Relaxed point defects in IrPSb (P21/c)

Each is one defect in a periodic cell, named by the atoms that it adds and removes. Nearby atoms may have rearranged, and its site needn't be the most stable one. Unless it was free, the lattice is the bulk crystal's, which may come from another functional.

One Ir vacancy (Ir23P24Sb24, charge -1), loosely relaxed in r2SCAN+rVV10:
71
Lattice="1.3224 0 11.5588 8.676 -6.177 -5.6822 8.676 6.177 -5.6822" pbc="T T T"
P 15.994 0.839 -10.363
Sb 14.298 -0.755 -9.317
Ir 14.107 0.101 -6.801
P 16.252 -0.842 -6.604
P 10.098 -0.837 -6.547
Sb 13.109 -2.331 -6.432
Sb 10.502 2.294 -4.856
Sb 10.459 -3.845 -4.844
P 13.54 0.855 -4.634
P 7.466 0.843 -4.547
Ir 15.684 -0.108 -4.435
Ir 6.661 -3.213 -3.956
Ir 6.665 3.002 -3.973
Ir 12.898 -3.203 -3.926
Ir 12.92 3.02 -3.917
Sb 11.776 -0.778 -3.76
P 8.834 3.932 -3.825
P 8.809 -2.261 -3.722
Sb 5.688 -0.748 -3.61
Sb 9.103 0.758 -2.238
Sb 9.246 -5.424 -1.992
Sb 15.47 0.77 -1.93
P 6.071 -3.935 -1.797
P 12.307 -3.917 -1.754
P 6.085 2.252 -1.812
P 12.309 2.257 -1.786
Ir 8.227 3.201 -1.653
Ir 8.209 -3.033 -1.594
Ir 11.582 0.1 -1.16
Ir 5.433 0.107 -1.098
Ir 17.884 0.108 -0.979
P 7.574 -0.857 -0.932
P 13.746 -0.826 -0.92
Sb 4.414 -2.315 -0.738
Sb 10.62 -2.324 -0.687
Sb 10.645 3.844 -0.692
Sb 8.031 -3.859 0.907
Sb 8.04 2.325 0.856
Sb 14.244 2.328 0.932
P 4.895 0.842 1.071
P 11.06 0.838 1.056
Ir 0.791 -0.098 1.175
Ir 7.052 -0.097 1.243
Ir 13.205 -0.095 1.259
Ir 10.441 -3.192 1.843
Ir 10.436 2.982 1.825
P 6.36 3.921 1.934
P 6.389 -2.236 1.954
P 12.581 -2.244 2.001
P 12.593 3.94 2.003
Sb 3.204 -0.756 2.128
Sb 9.451 -0.757 2.24
Sb 9.42 5.41 2.197
Sb 6.851 0.774 3.781
Sb 13.017 0.77 3.821
P 9.876 -3.917 4.015
P 9.9 2.246 4.029
Ir 5.802 -2.97 4.119
Ir 5.776 3.204 4.104
Ir 12.025 -2.964 4.188
Ir 12.021 3.225 4.163
Ir 2.983 0.107 4.637
P 5.142 -0.825 4.811
Ir 9.291 0.102 4.779
Sb 8.224 -2.307 5.111
Sb 8.199 3.845 5.07
Sb 5.592 2.331 6.619
P 2.422 0.84 6.81
Ir 4.576 -0.095 6.981
Sb 4.36 0.778 9.49
P 2.686 -0.826 10.564

One Ir vacancy (Ir23P24Sb24, charge -3), relaxed in r2SCAN+rVV10:
71
Lattice="1.3224 0 11.5588 8.676 -6.177 -5.6822 8.676 6.177 -5.6822" pbc="T T T"
P 15.998 0.834 -10.362
Sb 14.299 -0.759 -9.312
Ir 14.111 0.114 -6.795
P 16.254 -0.826 -6.613
P 10.079 -0.84 -6.547
Sb 13.084 -2.314 -6.429
Sb 10.472 -3.83 -4.865
Sb 10.502 2.238 -4.84
P 7.469 0.837 -4.593
P 13.548 0.814 -4.595
Ir 15.717 -0.097 -4.444
Ir 6.666 -3.211 -3.959
Ir 6.668 2.995 -3.975
Ir 12.914 -3.188 -3.924
Ir 12.914 3.003 -3.905
P 8.827 -2.234 -3.751
P 8.838 3.919 -3.816
Sb 11.745 -0.775 -3.725
Sb 5.696 -0.742 -3.616
Sb 9.123 0.789 -2.175
Sb 9.253 -5.408 -2.01
Sb 15.474 0.774 -1.936
P 6.078 -3.93 -1.798
P 12.311 -3.909 -1.762
P 6.078 2.261 -1.806
P 12.304 2.258 -1.768
Ir 8.223 -3.011 -1.61
Ir 8.217 3.211 -1.631
Ir 5.431 0.102 -1.102
Ir 11.59 0.121 -1.101
Ir 17.885 0.107 -0.981
P 7.585 -0.834 -0.924
P 13.741 -0.82 -0.948
Sb 4.412 -2.327 -0.729
Sb 10.629 -2.309 -0.694
Sb 10.639 3.848 -0.684
Sb 8.033 -3.848 0.892
Sb 8.038 2.313 0.862
Sb 14.25 2.325 0.941
P 4.891 0.84 1.072
P 11.065 0.842 1.074
Ir 0.796 -0.106 1.168
Ir 7.032 -0.113 1.249
Ir 13.22 -0.09 1.258
Ir 10.442 -3.188 1.82
Ir 10.434 2.988 1.831
P 6.369 3.93 1.932
P 6.38 -2.245 1.955
P 12.588 -2.243 1.989
P 12.593 3.933 2.012
Sb 3.204 -0.765 2.126
Sb 9.452 -0.754 2.245
Sb 9.433 5.413 2.197
Sb 12.982 0.73 3.821
Sb 6.827 0.777 3.776
P 9.882 -3.917 4.005
P 9.888 2.246 4.028
Ir 5.799 -2.972 4.126
Ir 12.031 -2.998 4.143
Ir 5.787 3.199 4.104
Ir 12.021 3.207 4.172
Ir 2.979 0.109 4.634
Ir 9.224 0.116 4.737
P 5.137 -0.826 4.814
Sb 8.226 -2.309 5.102
Sb 8.196 3.848 5.072
Sb 5.595 2.328 6.612
P 2.425 0.844 6.804
Ir 4.574 -0.103 6.983
Sb 4.364 0.767 9.489
P 2.688 -0.839 10.564

One Ir vacancy (Ir23P24Sb24, charge -2, atomic moments summing to 0.7 μB), relaxed in r2SCAN+rVV10:
71
Lattice="1.3224 0 11.5588 8.676 -6.177 -5.6822 8.676 6.177 -5.6822" pbc="T T T"
P 15.997 0.837 -10.361
Sb 14.301 -0.758 -9.314
Ir 14.111 0.104 -6.797
P 10.087 -0.83 -6.557
P 16.256 -0.836 -6.608
Sb 13.098 -2.325 -6.426
Sb 10.467 -3.836 -4.854
Sb 10.501 2.267 -4.852
P 7.469 0.838 -4.572
P 13.544 0.831 -4.611
Ir 15.703 -0.102 -4.441
Ir 6.66 -3.213 -3.957
Ir 6.669 2.997 -3.974
Ir 12.909 -3.196 -3.92
Ir 12.915 3.009 -3.909
P 8.837 3.926 -3.822
P 8.815 -2.247 -3.74
Sb 11.763 -0.779 -3.732
Sb 5.691 -0.745 -3.612
Sb 9.114 0.771 -2.208
Sb 9.249 -5.414 -2
Sb 15.473 0.769 -1.933
P 6.074 -3.935 -1.796
P 12.312 -3.915 -1.755
P 6.081 2.256 -1.811
P 12.306 2.253 -1.776
Ir 8.213 -3.021 -1.605
Ir 8.223 3.204 -1.645
Ir 5.429 0.106 -1.1
Ir 11.586 0.107 -1.126
Ir 17.887 0.112 -0.979
P 7.575 -0.846 -0.931
P 13.743 -0.825 -0.931
Sb 4.413 -2.323 -0.733
Sb 10.623 -2.32 -0.692
Sb 10.644 3.845 -0.688
Sb 8.034 -3.851 0.899
Sb 8.038 2.319 0.859
Sb 14.246 2.328 0.936
P 4.891 0.841 1.073
P 11.063 0.838 1.07
Ir 0.794 -0.1 1.174
Ir 7.041 -0.105 1.243
Ir 13.213 -0.092 1.263
Ir 10.445 -3.19 1.831
Ir 10.435 2.984 1.826
P 6.366 3.927 1.934
P 6.382 -2.241 1.952
P 12.586 -2.244 1.998
P 12.592 3.937 2.007
Sb 3.203 -0.762 2.125
Sb 9.445 -0.758 2.239
Sb 9.429 5.411 2.199
Sb 6.838 0.774 3.779
Sb 13.004 0.757 3.822
P 9.88 -3.913 4.01
P 9.892 2.249 4.026
Ir 5.8 -2.973 4.12
Ir 5.785 3.201 4.106
Ir 12.03 -2.98 4.169
Ir 12.019 3.219 4.167
Ir 2.98 0.107 4.633
P 5.138 -0.828 4.81
Ir 9.253 0.113 4.751
Sb 8.224 -2.305 5.107
Sb 8.2 3.851 5.072
Sb 5.595 2.329 6.616
P 2.424 0.842 6.805
Ir 4.575 -0.099 6.98
Sb 4.359 0.775 9.487
P 2.687 -0.83 10.567

One Ir vacancy (Ir23P24Sb24, charge -4, atomic moments summing to 0.8 μB), relaxed in r2SCAN+rVV10:
71
Lattice="1.3224 0 11.5588 8.676 -6.177 -5.6822 8.676 6.177 -5.6822" pbc="T T T"
P 15.997 0.837 -10.363
Sb 14.306 -0.756 -9.304
Ir 14.109 0.121 -6.787
P 16.252 -0.827 -6.61
P 10.073 -0.836 -6.521
Sb 13.083 -2.31 -6.429
Sb 10.464 -3.823 -4.859
Sb 10.5 2.232 -4.838
P 7.468 0.826 -4.598
P 13.54 0.811 -4.589
Ir 15.715 -0.095 -4.438
Ir 6.655 -3.213 -3.965
Ir 6.66 2.999 -3.98
Ir 12.907 -3.187 -3.925
Ir 12.913 3.005 -3.905
P 8.822 -2.209 -3.752
P 8.834 3.915 -3.811
Sb 11.723 -0.772 -3.702
Sb 5.696 -0.736 -3.631
Sb 9.156 0.784 -2.199
Sb 9.249 -5.405 -2.006
Sb 15.475 0.768 -1.929
P 6.083 -3.926 -1.8
P 12.309 -3.908 -1.761
P 6.08 2.262 -1.808
P 12.311 2.252 -1.768
Ir 8.226 -3.006 -1.606
Ir 8.22 3.207 -1.624
Ir 5.432 0.1 -1.11
Ir 11.619 0.121 -1.088
Ir 17.886 0.108 -0.981
P 7.594 -0.822 -0.933
P 13.749 -0.821 -0.925
Sb 4.413 -2.329 -0.733
Sb 10.635 -2.3 -0.691
Sb 10.642 3.842 -0.693
Sb 8.033 -3.845 0.892
Sb 8.04 2.311 0.861
Sb 14.25 2.317 0.944
P 4.888 0.841 1.068
P 11.074 0.838 1.074
Ir 0.793 -0.106 1.173
Ir 7.027 -0.111 1.244
Ir 13.235 -0.098 1.294
Ir 10.445 -3.193 1.815
Ir 10.436 2.988 1.819
P 6.366 3.929 1.93
P 6.379 -2.242 1.953
P 12.593 -2.248 1.998
P 12.593 3.928 2.013
Sb 3.201 -0.765 2.119
Sb 9.452 -0.757 2.23
Sb 9.432 5.408 2.197
Sb 12.977 0.729 3.838
Sb 6.821 0.776 3.769
P 9.879 -3.914 4.004
P 9.889 2.243 4.018
Ir 5.804 -2.973 4.125
Ir 5.787 3.2 4.103
Ir 12.027 -2.999 4.152
Ir 12.023 3.21 4.176
Ir 2.974 0.108 4.627
Ir 9.214 0.116 4.702
P 5.135 -0.826 4.807
Sb 8.226 -2.3 5.098
Sb 8.198 3.841 5.068
Sb 5.595 2.322 6.609
P 2.422 0.84 6.8
Ir 4.567 -0.108 6.978
Sb 4.36 0.766 9.486
P 2.689 -0.838 10.567

One Sb vacancy (Ir24P24Sb23, charge -1, atomic moments summing to 1.4 μB), loosely relaxed in r2SCAN+rVV10:
71
Lattice="1.3224 0 11.5588 8.676 -6.177 -5.6822 8.676 6.177 -5.6822" pbc="T T T"
P 15.996 0.84 -10.375
Sb 14.32 -0.764 -9.309
Ir 14.112 0.11 -6.791
P 16.253 -0.839 -6.621
Sb 13.086 -2.303 -6.383
Sb 10.5 -3.831 -4.862
Sb 10.487 2.284 -4.869
P 7.324 0.84 -4.685
P 13.512 0.789 -4.61
Ir 9.397 -0.093 -4.489
Ir 15.688 -0.108 -4.451
Ir 6.669 -3.196 -3.989
Ir 6.663 2.988 -3.987
Ir 12.947 -3.271 -3.904
Ir 12.884 2.976 -3.914
P 8.826 -2.22 -3.78
P 8.822 3.918 -3.814
Sb 5.645 -0.769 -3.625
Sb 9.249 -5.409 -2
Sb 9.292 0.755 -2.022
Sb 15.462 0.754 -1.944
P 6.091 -3.929 -1.815
P 6.082 2.273 -1.813
P 12.325 -3.947 -1.744
P 12.31 2.23 -1.747
Ir 8.23 -2.98 -1.632
Ir 8.239 3.194 -1.64
Ir 5.431 0.115 -1.115
P 13.725 -0.828 -0.958
Ir 11.615 0.144 -1.005
Ir 17.888 0.11 -0.986
P 7.59 -0.826 -0.934
Sb 4.423 -2.33 -0.744
Sb 10.648 -2.288 -0.737
Sb 10.647 3.846 -0.685
Sb 8.029 -3.853 0.87
Sb 8.04 2.322 0.86
Sb 14.257 2.317 0.933
P 4.857 0.836 1.042
P 11.087 0.844 1.104
Ir 0.795 -0.101 1.172
Ir 7.008 -0.097 1.238
Ir 13.242 -0.104 1.304
Ir 10.44 -3.193 1.81
Ir 10.437 2.987 1.831
P 6.352 -2.254 1.936
P 6.377 3.922 1.939
P 12.582 -2.24 2.002
P 12.583 3.925 2.004
Sb 3.183 -0.766 2.127
Sb 9.428 -0.769 2.188
Sb 9.421 5.416 2.191
Sb 6.807 0.758 3.75
Sb 13.021 0.757 3.813
P 9.869 -3.921 3.986
P 9.863 2.249 3.999
Ir 5.785 -2.988 4.108
Ir 5.789 3.18 4.096
Ir 12.015 -2.983 4.179
Ir 12.011 3.193 4.178
Ir 2.977 0.096 4.637
Ir 9.196 0.109 4.687
P 5.126 -0.849 4.814
P 11.383 -0.836 4.947
Sb 8.198 -2.323 5.06
Sb 8.183 3.861 5.065
Sb 5.578 2.332 6.614
P 2.414 0.842 6.8
Ir 4.563 -0.107 6.98
Sb 4.35 0.772 9.486
P 2.68 -0.84 10.564

One Sb vacancy (Ir24P24Sb23, charge -3, atomic moments summing to 1.4 μB), loosely relaxed in r2SCAN+rVV10:
71
Lattice="1.3224 0 11.5588 8.676 -6.177 -5.6822 8.676 6.177 -5.6822" pbc="T T T"
P 15.999 0.843 -10.374
Sb 14.325 -0.76 -9.305
Ir 14.127 0.111 -6.794
P 16.259 -0.845 -6.623
Sb 13.073 -2.289 -6.352
Sb 10.492 2.259 -4.864
Sb 10.505 -3.813 -4.843
P 7.301 0.846 -4.705
P 13.473 0.738 -4.585
Ir 9.347 -0.084 -4.509
Ir 15.699 -0.112 -4.455
Ir 6.665 -3.193 -3.991
Ir 6.65 2.991 -3.982
Ir 12.942 -3.276 -3.909
Ir 12.887 2.98 -3.915
P 8.832 -2.206 -3.787
P 8.82 3.909 -3.821
Sb 5.642 -0.761 -3.635
Sb 9.256 -5.41 -2.006
Sb 9.326 0.735 -2.047
Sb 15.458 0.756 -1.949
P 6.094 -3.931 -1.817
P 12.315 -3.93 -1.764
P 12.309 2.216 -1.762
P 6.08 2.272 -1.803
Ir 8.236 -2.983 -1.634
Ir 8.249 3.182 -1.644
Ir 5.441 0.098 -1.125
P 13.715 -0.818 -0.966
Ir 17.889 0.112 -0.987
Ir 11.626 0.165 -0.966
P 7.602 -0.83 -0.946
Sb 4.429 -2.337 -0.738
Sb 10.661 -2.274 -0.741
Sb 10.655 3.842 -0.688
Sb 8.028 -3.856 0.863
Sb 8.039 2.315 0.862
Sb 14.257 2.315 0.934
P 4.875 0.825 1.044
P 11.094 0.847 1.127
Ir 0.795 -0.103 1.171
Ir 7.022 -0.122 1.221
Ir 13.252 -0.1 1.329
Ir 10.439 -3.188 1.811
Ir 10.436 2.993 1.837
P 6.351 -2.264 1.93
P 6.349 3.919 1.928
P 12.584 -2.235 2.011
P 12.585 3.925 2.009
Sb 3.197 -0.774 2.117
Sb 9.432 -0.762 2.187
Sb 9.421 5.419 2.19
Sb 6.798 0.769 3.73
Sb 13.026 0.751 3.83
P 9.872 -3.917 3.99
P 9.859 2.252 4
Ir 5.787 -2.987 4.113
Ir 5.784 3.191 4.106
Ir 12.017 -2.983 4.181
Ir 12.015 3.19 4.185
Ir 2.977 0.104 4.636
Ir 9.175 0.117 4.66
P 5.127 -0.841 4.813
P 11.379 -0.833 4.965
Sb 8.198 -2.315 5.06
Sb 8.179 3.863 5.067
Sb 5.57 2.336 6.613
P 2.412 0.85 6.797
Ir 4.554 -0.105 6.985
Sb 4.356 0.773 9.498
P 2.683 -0.84 10.566

One Sb vacancy (Ir24P24Sb23, charge -2, atomic moments summing to 2.1 μB), loosely relaxed in r2SCAN+rVV10:
71
Lattice="1.3224 0 11.5588 8.676 -6.177 -5.6822 8.676 6.177 -5.6822" pbc="T T T"
P 15.998 0.84 -10.372
Sb 14.318 -0.765 -9.305
Ir 14.116 0.11 -6.793
P 16.256 -0.843 -6.621
Sb 13.069 -2.293 -6.353
Sb 10.488 2.281 -4.864
Sb 10.508 -3.812 -4.845
P 7.316 0.842 -4.691
P 13.524 0.801 -4.614
Ir 9.387 -0.087 -4.49
Ir 15.691 -0.111 -4.451
Ir 6.661 -3.195 -3.992
Ir 6.657 2.989 -3.982
Ir 12.942 -3.277 -3.908
Ir 12.886 2.97 -3.918
P 8.817 -2.219 -3.791
P 8.819 3.918 -3.815
Sb 5.644 -0.763 -3.631
Sb 9.254 -5.41 -2.006
Sb 9.293 0.75 -2.024
Sb 15.459 0.754 -1.942
P 6.091 -3.93 -1.819
P 12.317 -3.933 -1.765
P 12.309 2.227 -1.752
P 6.076 2.273 -1.802
Ir 8.232 -2.985 -1.638
Ir 8.241 3.189 -1.639
Ir 5.441 0.1 -1.122
P 13.722 -0.826 -0.956
Ir 11.611 0.15 -0.999
Ir 17.887 0.109 -0.985
P 7.595 -0.835 -0.943
Sb 4.428 -2.328 -0.745
Sb 10.654 -2.29 -0.739
Sb 10.65 3.846 -0.685
Sb 8.033 -3.854 0.865
Sb 8.035 2.319 0.868
Sb 14.252 2.316 0.931
P 4.878 0.826 1.047
P 11.088 0.843 1.11
Ir 0.794 -0.101 1.171
Ir 7.025 -0.122 1.226
Ir 13.242 -0.102 1.309
Ir 10.44 -3.192 1.812
Ir 10.437 2.988 1.835
P 6.355 -2.26 1.931
P 6.347 3.919 1.933
P 12.583 -2.24 2.006
P 12.583 3.925 2.009
Sb 3.197 -0.772 2.118
Sb 9.432 -0.767 2.189
Sb 9.42 5.415 2.191
Sb 6.805 0.768 3.736
Sb 13.021 0.753 3.817
P 9.871 -3.922 3.99
P 9.864 2.249 4.004
Ir 5.783 -2.986 4.107
Ir 5.784 3.19 4.108
Ir 12.014 -2.982 4.179
Ir 12.015 3.191 4.183
Ir 2.979 0.102 4.635
Ir 9.194 0.108 4.681
P 5.129 -0.839 4.812
P 11.381 -0.834 4.949
Sb 8.197 -2.323 5.058
Sb 8.182 3.859 5.066
Sb 5.573 2.332 6.613
P 2.413 0.845 6.796
Ir 4.557 -0.107 6.985
Sb 4.356 0.774 9.496
P 2.683 -0.837 10.564

One interstitial Ir atom (Ir25P24Sb24, charge -1), loosely relaxed in r2SCAN+rVV10:
73
Lattice="1.3224 0 11.5588 8.676 -6.177 -5.6822 8.676 6.177 -5.6822" pbc="T T T"
P 15.946 0.841 -10.369
Sb 14.304 -0.769 -9.301
Ir 14.112 0.098 -6.792
P 16.262 -0.835 -6.608
Sb 13.105 -2.327 -6.394
Sb 10.478 -3.864 -4.899
Sb 10.483 2.329 -4.866
P 7.311 0.845 -4.696
P 13.543 0.828 -4.626
Ir 9.458 -0.094 -4.5
Ir 15.686 -0.109 -4.443
Ir 6.648 -3.192 -3.988
Ir 6.657 2.986 -3.985
Ir 12.873 -3.165 -3.869
Ir 12.901 2.951 -3.905
P 8.792 -2.236 -3.8
P 8.799 3.931 -3.784
Sb 5.65 -0.777 -3.657
Sb 11.859 -0.759 -3.547
Sb 9.254 -5.396 -1.983
Sb 9.258 0.772 -1.993
Sb 15.479 0.778 -1.941
P 6.09 -3.929 -1.815
P 6.106 2.252 -1.817
P 12.292 -3.913 -1.726
P 12.322 2.245 -1.733
Ir 8.239 -2.979 -1.637
Ir 8.241 3.197 -1.63
Ir 5.531 0.105 -1.238
Ir 11.658 0.113 -1.042
Ir 17.869 0.098 -0.991
P 7.602 -0.829 -0.938
P 13.809 -0.824 -0.875
Sb 4.401 -2.294 -0.748
Sb 10.635 -2.313 -0.673
Sb 10.633 3.846 -0.659
Ir 3.092 0.12 -0.058
Sb 8.028 -3.855 0.864
Sb 8.018 2.319 0.869
Sb 14.245 2.333 0.938
P 11.086 0.839 1.128
Ir 7.066 -0.11 1.244
Ir 0.648 -0.106 1.252
Ir 13.237 -0.093 1.293
P 4.89 0.789 1.289
Ir 10.43 -3.188 1.833
Ir 10.423 2.977 1.829
P 6.372 -2.254 1.933
P 6.347 3.929 1.943
P 12.574 -2.219 1.969
P 12.578 3.928 2.014
Sb 9.428 -0.769 2.2
Sb 9.407 5.402 2.2
Sb 3.253 -0.865 2.312
Sb 6.809 0.772 3.744
Sb 13.035 0.773 3.806
P 9.888 -3.928 4.019
P 9.849 2.243 3.997
Ir 5.792 -2.983 4.113
Ir 12.021 -2.907 4.139
Ir 5.791 3.207 4.117
Ir 11.986 3.17 4.171
Ir 2.953 0.11 4.691
Ir 9.213 0.108 4.706
P 5.136 -0.838 4.807
P 11.355 -0.811 4.887
P 11.269 5.26 4.931
Sb 8.205 -2.325 5.067
Sb 8.186 3.852 5.065
Sb 5.588 2.347 6.583
P 2.391 0.84 6.819
Ir 4.57 -0.119 6.942
Sb 4.471 0.995 9.229

One interstitial Ir atom (Ir25P24Sb24, charge -3), loosely relaxed in r2SCAN+rVV10:
73
Lattice="1.3224 0 11.5588 8.676 -6.177 -5.6822 8.676 6.177 -5.6822" pbc="T T T"
P 15.994 0.845 -10.358
Sb 14.302 -0.746 -9.292
Ir 14.109 0.133 -6.786
P 16.264 -0.813 -6.606
Sb 13.035 -2.257 -6.403
Sb 10.887 -4.482 -5.074
Ir 10.651 -2.07 -4.99
Sb 10.459 2.323 -4.855
P 7.215 0.889 -4.712
P 13.584 0.872 -4.629
Ir 15.728 -0.081 -4.437
Ir 9.248 0.105 -4.349
Ir 6.644 -3.179 -3.979
Ir 6.575 2.992 -3.955
Ir 12.893 2.98 -3.911
Ir 13.043 -3.223 -3.845
P 8.756 -2.113 -3.758
P 8.743 3.873 -3.775
Sb 5.616 -0.756 -3.635
Sb 12.044 -0.735 -3.451
Sb 9.254 -5.379 -2.014
Sb 9.243 0.794 -1.925
Sb 15.504 0.787 -1.931
P 6.084 -3.907 -1.808
P 12.308 -3.929 -1.759
P 6.061 2.264 -1.786
P 12.319 2.27 -1.731
Ir 8.215 -2.961 -1.624
Ir 8.214 3.2 -1.592
Ir 5.451 0.096 -1.124
Ir 11.663 0.133 -1.024
Ir 17.892 0.108 -0.979
P 7.587 -0.833 -0.907
P 13.841 -0.826 -0.849
Sb 4.411 -2.315 -0.742
Sb 10.642 -2.319 -0.711
Sb 10.628 3.859 -0.664
Sb 8.033 -3.843 0.864
Sb 8.024 2.324 0.907
Sb 14.257 2.344 0.94
P 4.838 0.807 1.044
P 11.083 0.85 1.135
Ir 0.714 -0.219 1.242
Ir 7.009 -0.122 1.245
Ir 13.245 -0.066 1.284
Ir 10.412 -3.185 1.78
Ir 10.435 2.99 1.839
P 6.364 -2.253 1.943
P 12.59 -2.222 1.911
P 12.582 3.932 2.007
P 6.406 3.95 1.951
Sb 3.192 -0.839 2.188
Sb 9.408 -0.767 2.182
Sb 9.432 5.425 2.199
Sb 6.783 0.779 3.738
Sb 13.027 0.771 3.813
P 9.906 -3.909 4.008
Ir 12.035 -2.935 3.958
P 9.849 2.259 4.007
Ir 5.797 -2.973 4.119
Ir 5.812 3.208 4.142
Ir 12.007 3.193 4.173
Ir 2.965 0.097 4.644
Ir 9.168 0.128 4.66
P 5.133 -0.832 4.821
P 11.308 -0.825 4.832
Sb 8.222 -2.314 5.079
Sb 8.188 3.869 5.094
Sb 5.544 2.32 6.599
P 2.415 0.846 6.812
Ir 4.546 -0.13 6.965
Sb 4.377 0.784 9.504
P 2.654 -0.88 10.566

One interstitial Ir atom (Ir25P24Sb24, charge -2, atomic moments summing to 0.7 μB), loosely relaxed in r2SCAN+rVV10:
73
Lattice="1.3224 0 11.5588 8.676 -6.177 -5.6822 8.676 6.177 -5.6822" pbc="T T T"
P 15.993 0.85 -10.359
Sb 14.307 -0.745 -9.289
Ir 14.111 0.13 -6.783
P 16.265 -0.812 -6.606
Sb 13.073 -2.276 -6.407
Sb 10.855 -4.452 -5.087
Ir 10.634 -2.054 -4.968
Sb 10.462 2.33 -4.853
P 7.214 0.897 -4.716
P 13.587 0.876 -4.629
Ir 15.729 -0.082 -4.435
Ir 9.247 0.119 -4.348
Ir 6.649 -3.179 -3.982
Ir 6.586 3.002 -3.961
Ir 13.037 -3.213 -3.881
Ir 12.896 2.982 -3.911
P 8.755 3.88 -3.772
P 8.743 -2.094 -3.749
Sb 5.618 -0.754 -3.639
Sb 12.042 -0.72 -3.445
Sb 9.245 -5.376 -2.017
Sb 9.247 0.799 -1.921
Sb 15.498 0.785 -1.928
P 6.085 -3.909 -1.81
P 12.319 -3.922 -1.764
P 6.073 2.256 -1.797
P 12.318 2.27 -1.728
Ir 8.216 -2.959 -1.623
Ir 8.215 3.206 -1.594
Ir 5.445 0.094 -1.127
Ir 11.667 0.129 -1.016
Ir 17.891 0.104 -0.974
P 7.587 -0.831 -0.907
P 13.838 -0.83 -0.841
Sb 4.414 -2.321 -0.745
Sb 10.64 -2.32 -0.709
Sb 10.63 3.862 -0.663
Sb 8.033 -3.839 0.864
Sb 8.027 2.319 0.902
Sb 14.255 2.339 0.94
P 4.849 0.803 1.045
P 11.085 0.846 1.14
Ir 0.721 -0.213 1.221
Ir 7.01 -0.122 1.244
Ir 13.244 -0.079 1.3
Ir 10.417 -3.189 1.791
Ir 10.435 2.986 1.838
P 6.365 -2.252 1.946
P 12.58 -2.23 1.937
P 6.411 3.948 1.956
P 12.58 3.926 2.004
Sb 3.196 -0.836 2.179
Sb 9.407 -0.767 2.182
Sb 9.434 5.421 2.199
Sb 6.783 0.776 3.738
Sb 13.025 0.767 3.823
P 9.888 -3.915 3.996
Ir 12.035 -2.975 4.006
P 9.851 2.255 4.004
Ir 5.794 -2.973 4.118
Ir 5.809 3.206 4.137
Ir 12.008 3.189 4.173
Ir 2.963 0.106 4.63
Ir 9.166 0.127 4.66
P 5.128 -0.83 4.815
P 11.298 -0.825 4.843
Sb 8.215 -2.311 5.079
Sb 8.191 3.864 5.09
Sb 5.547 2.322 6.603
P 2.409 0.846 6.8
Ir 4.54 -0.125 6.965
Sb 4.379 0.759 9.481
P 2.656 -0.885 10.556

One interstitial Sb atom (Ir24P24Sb25, charge +1), loosely relaxed in r2SCAN+rVV10:
73
Lattice="1.3224 0 11.5588 8.676 -6.177 -5.6822 8.676 6.177 -5.6822" pbc="T T T"
P 15.966 0.808 -10.384
Sb 14.288 -0.781 -9.311
Ir 14.076 0.098 -6.807
P 16.218 -0.86 -6.623
Sb 13.051 -2.321 -6.439
Sb 10.464 -3.89 -4.918
Sb 10.462 2.323 -4.931
P 7.302 0.83 -4.687
Ir 9.473 -0.128 -4.601
P 13.511 0.835 -4.646
Ir 15.654 -0.124 -4.461
Ir 6.648 -3.229 -3.995
Ir 6.63 2.974 -3.99
Ir 12.848 -3.201 -3.928
P 8.819 -2.294 -3.868
Ir 12.852 2.974 -3.94
P 8.773 3.914 -3.843
Sb 5.611 -0.78 -3.647
Sb 11.854 -0.788 -3.605
Sb 9.353 0.914 -2.236
Sb 9.256 -5.492 -2.034
Sb 15.46 0.757 -1.949
P 6.078 -3.954 -1.832
P 12.311 -3.957 -1.771
P 6.03 2.27 -1.823
P 12.316 2.273 -1.777
Ir 8.278 -3.126 -1.718
Ir 8.21 3.199 -1.657
Sb 7.541 -0.844 -1.093
Ir 11.705 0.133 -1.12
Ir 5.252 0.169 -1.123
Ir 17.847 0.081 -0.988
P 13.81 -0.853 -0.883
Sb 4.378 -2.318 -0.762
Sb 10.647 -2.37 -0.697
Sb 10.618 3.864 -0.7
P 9.472 0.039 0.365
Sb 7.997 -3.905 0.819
Sb 8.013 2.336 0.886
Sb 14.246 2.326 0.93
P 11.234 1.056 1.046
Ir 0.762 -0.14 1.146
P 4.801 0.844 1.056
Ir 13.198 -0.111 1.287
Ir 6.899 -0.093 1.379
Ir 10.408 -3.287 1.824
Ir 10.433 3.036 1.833
P 6.314 -2.28 1.93
P 6.304 3.927 1.938
P 12.536 -2.265 1.974
P 12.586 3.941 2
Sb 3.167 -0.778 2.104
Sb 9.381 5.414 2.187
Sb 9.196 -1.098 2.466
Sb 6.777 0.783 3.813
Sb 13.012 0.765 3.793
P 9.845 -3.974 4.013
P 9.841 2.244 3.988
Ir 5.775 -3 4.1
Ir 11.98 -3.002 4.137
Ir 5.765 3.194 4.106
Ir 11.991 3.193 4.149
Ir 2.977 0.078 4.614
Ir 9.195 0.114 4.727
P 5.121 -0.857 4.807
P 11.353 -0.857 4.829
Sb 8.165 -2.363 5.1
Sb 8.169 3.838 5.059
Sb 5.544 2.319 6.609
P 2.395 0.795 6.772
Ir 4.542 -0.115 6.966
Sb 4.264 0.764 9.443
P 2.643 -0.854 10.537
